Relaxed point defects in ZrN (Fm-3m)

Each is one defect in a periodic cell, named by the atoms that it adds and removes. Nearby atoms may have rearranged, and its site needn't be the most stable one. Unless it was free, the lattice is the bulk crystal's, which may come from another functional.

Cu in place of one Zr atom (CuN27Zr26), relaxed in r2SCAN:
54
Lattice="6.879 0 -6.879 -6.879 -6.879 0 0 6.879 -6.879" pbc="T T T"
Cu 0.288 0.285 -13.474
N 2.293 2.291 -11.468
Zr 4.579 2.298 -11.461
Zr 2.3 4.577 -11.461
N 4.588 4.586 -11.469
N -0.007 -0.009 -11.414
N -0.001 -2.305 -9.185
N -2.303 -0.003 -9.185
N 2.302 -0.002 -9.183
N 0 2.3 -9.183
Zr 2.3 2.298 -9.182
N 4.588 2.29 -9.173
N 2.292 4.586 -9.173
Zr 4.583 4.581 -9.178
Zr -0.001 -0.003 -9.131
N -0.007 -4.534 -6.889
N -2.303 -2.305 -6.883
Zr -0.001 -2.251 -6.883
N 2.302 -2.303 -6.881
N -4.532 -0.009 -6.889
Zr -2.249 -0.003 -6.883
N -0.011 -0.013 -6.892
Zr 2.24 -0.007 -6.887
N 4.518 -0.007 -6.887
Zr -0.005 2.237 -6.887
Zr 4.609 2.249 -6.882
N -2.301 2.3 -6.881
N 2.299 2.297 -6.881
N -0.005 4.516 -6.887
Zr 2.251 4.607 -6.882
Zr -4.577 -4.579 -4.58
N -2.29 -4.59 -4.591
Zr -0.002 -4.594 -4.594
N -4.588 -2.292 -4.591
Zr -2.3 -2.302 -4.589
N 0 -2.303 -4.58
Zr -4.591 -0.004 -4.594
N -2.301 -0.002 -4.58
Zr -0.005 -0.007 -4.643
N 2.299 -0.001 -4.583
Zr 4.609 -0.002 -4.631
N 0.001 2.297 -4.583
Zr 0 4.607 -4.631
N -0.005 -0.007 -2.364
N -4.588 -4.59 -2.293
Zr -2.3 -4.588 -2.303
Zr -4.586 -2.302 -2.303
N -2.293 -2.295 -2.296
Zr 0.001 -2.252 -2.253
Zr -2.25 -0.001 -2.253
Zr 2.251 -0.002 -2.273
Zr 0 2.249 -2.273
Zr -4.591 -4.593 -0.005
Zr -2.25 -2.252 -0.002

Cu in place of one N atom (CuN26Zr27), relaxed in r2SCAN:
54
Lattice="6.879 0 -6.879 -6.879 -6.879 0 0 6.879 -6.879" pbc="T T T"
Zr 0.012 0.01 -13.749
Zr 4.583 4.581 -13.749
Zr -0.001 -2.284 -11.463
Zr -2.282 -0.004 -11.463
N -0.02 -0.022 -11.463
Cu 2.297 2.295 -11.464
N 4.615 4.613 -11.463
Zr -0.001 -4.584 -9.164
N -0.001 -2.285 -9.165
Zr 2.297 -2.284 -9.164
Zr -4.582 -0.003 -9.164
N -2.283 -0.002 -9.165
Zr 0.013 0.01 -9.178
Zr 4.583 0.01 -9.178
Zr -2.282 2.295 -9.163
Zr 0.013 4.581 -9.178
Zr 4.583 4.581 -9.178
N 2.298 -0.022 -9.146
N -0.02 2.296 -9.146
N 4.615 2.296 -9.146
N 2.298 4.613 -9.146
Zr 2.297 2.296 -9.049
Zr -2.282 -4.584 -6.884
N -0.02 -4.583 -6.902
Zr -4.582 -2.284 -6.884
N -2.283 -2.285 -6.882
Zr 0.013 -2.298 -6.87
N 2.298 -2.266 -6.902
N -4.581 -0.022 -6.902
Zr -2.296 0.01 -6.87
N -0.001 -0.003 -6.883
Zr 2.297 -0.003 -6.883
N 4.596 -0.003 -6.882
N -2.264 2.296 -6.902
Zr -0.001 2.295 -6.884
N -0.001 4.594 -6.883
N 2.298 2.296 -6.833
Zr -4.58 -4.583 -4.584
N -2.333 -4.583 -4.584
Zr -0.117 -4.584 -4.584
N -4.581 -2.335 -4.584
Zr -2.282 -2.283 -4.584
N -0.02 -2.266 -4.584
Zr 2.297 -2.17 -4.584
Zr -4.582 -0.119 -4.584
N -2.264 -0.022 -4.584
Zr -0.001 -0.004 -4.584
N 2.298 0.047 -4.584
Zr -2.168 2.296 -4.584
N 0.049 2.296 -4.584
N -4.581 -4.583 -2.336
N -2.283 -2.286 -2.287
N -0.001 -0.003 -2.286
Zr -4.582 -4.584 -0.12
